Relaxed structures: Fm-3m HfC(100) on Pmc21 AlGaN2(010) [wurtzite (10-10)]

3 cells of HfC(100) on 2 of AlGaN2(010), with [011] along [100]; the film is strained by +3.6% and −4.1% in the plane and +0.1% along its normal. The learned potential PET-MAD placed the film on the substrate, for up to three pairs of terminations. DFT then relaxed up to 6 Å on each side of the interface, with the rest of the substrate held and the rest of the film rigid, and the same atoms of each slab alone.

The interface (16 Al, 15 C, 16 Ga, 15 Hf and 32 N atoms), relaxed in r2SCAN+rVV10:
94
Lattice="3.1415 0 0 0 10.1755 0 0 0 44.8" pbc="T T F"
N 0 1.965 6.761
N 0 7.053 6.761
Ga 3.141 0.17 6.974
Ga 3.141 5.258 6.974
Al 1.572 2.531 7.523
Al 1.572 7.619 7.523
N 1.571 4.422 7.63
N 1.571 9.51 7.63
Al 1.571 0.012 9.449
N 1.57 1.895 9.365
Al 1.571 5.1 9.449
N 1.57 6.983 9.365
Ga 3.141 2.53 10.293
N 3.141 4.499 10.274
Ga 3.141 7.618 10.293
N 3.141 9.587 10.274
Ga 0 0.002 12.132
Ga 0 5.09 12.132
N 0 1.963 12.161
N 0 7.051 12.161
Al 1.571 2.544 13.033
Al 1.571 7.632 13.033
N 1.571 4.433 13.071
N 1.571 9.52 13.071
Al 1.571 0 14.836
N 1.571 1.889 14.799
Al 1.571 5.088 14.836
N 1.571 6.976 14.799
Ga 0 2.546 15.737
N 0 4.507 15.708
Ga 0 7.634 15.737
N 0 9.595 15.708
Ga 0 0.002 17.567
N 0 1.963 17.596
Ga 0 5.09 17.567
N 0 7.051 17.596
Al 1.571 2.544 18.468
N 1.571 4.433 18.506
Al 1.571 7.632 18.468
N 1.571 9.52 18.506
N 1.571 1.889 20.234
N 1.571 6.976 20.234
Al 1.571 0 20.271
Al 1.571 5.088 20.271
N 0 4.507 21.143
N 0 9.595 21.143
Ga 0 2.546 21.172
Ga 0 7.634 21.172
N 0.014 1.968 23.008
Ga 3.117 5.09 23.021
Ga 3.123 10.174 22.976
N 0.028 7.038 23.054
Al 1.588 2.59 23.854
Al 1.608 7.594 23.935
N 1.547 9.479 23.871
N 1.536 4.474 23.978
N 1.649 1.859 25.55
Al 1.502 0.028 25.575
Al 1.476 5.012 25.843
N 1.692 6.983 25.811
Ga 0.118 2.375 26.51
N 3.05 9.757 26.476
N 3.014 4.286 26.613
Ga 0.182 7.873 26.638
Hf 2.448 0.107 28.648
C 0.75 1.907 28.631
Hf 2.398 3.719 28.773
C 0.785 8.528 28.818
C 0.826 5.326 29.008
Hf 2.323 6.902 29.07
C 2.365 0.172 31.056
Hf 0.774 1.862 31.068
C 2.366 3.541 31.133
Hf 0.785 5.211 31.214
C 2.359 6.966 31.217
Hf 0.78 8.681 31.162
Hf 2.357 0.164 33.468
C 0.786 1.86 33.468
Hf 2.357 3.556 33.468
C 0.786 5.252 33.468
Hf 2.357 6.948 33.468
C 0.786 8.643 33.468
Hf 0.787 1.86 35.744
Hf 0.787 5.251 35.744
Hf 0.787 8.643 35.744
C 2.355 0.162 35.799
C 2.355 3.554 35.799
C 2.355 6.945 35.799
Hf 2.356 0.163 38.002
Hf 2.356 3.555 38.002
Hf 2.356 6.947 38.002
C 0.784 1.856 38.08
C 0.784 5.248 38.08
C 0.784 8.64 38.08

The strained slab of Fm-3m HfC(100) alone (15 C and 15 Hf atoms), relaxed in r2SCAN+rVV10:
30
Lattice="3.1415 0 0 0 10.1755 0 0 0 22.4" pbc="T T F"
Hf 2.346 0.172 6.647
C 0.775 1.867 6.576
Hf 2.346 3.564 6.647
C 0.774 5.259 6.576
Hf 2.346 6.956 6.647
C 0.775 8.651 6.576
C 2.345 0.172 8.875
Hf 0.775 1.868 8.896
C 2.345 3.564 8.875
Hf 0.775 5.26 8.896
C 2.345 6.955 8.875
Hf 0.775 8.651 8.896
Hf 2.346 0.172 11.201
C 0.775 1.868 11.201
Hf 2.346 3.564 11.201
C 0.775 5.26 11.201
Hf 2.346 6.956 11.201
C 0.775 8.652 11.201
C 2.344 0.17 13.532
Hf 0.775 1.868 13.476
C 2.344 3.562 13.532
Hf 0.775 5.259 13.476
C 2.344 6.953 13.532
Hf 0.775 8.651 13.476
Hf 2.345 0.171 15.734
Hf 2.345 3.563 15.734
Hf 2.345 6.955 15.734
C 0.773 1.864 15.812
C 0.773 5.256 15.812
C 0.773 8.648 15.812
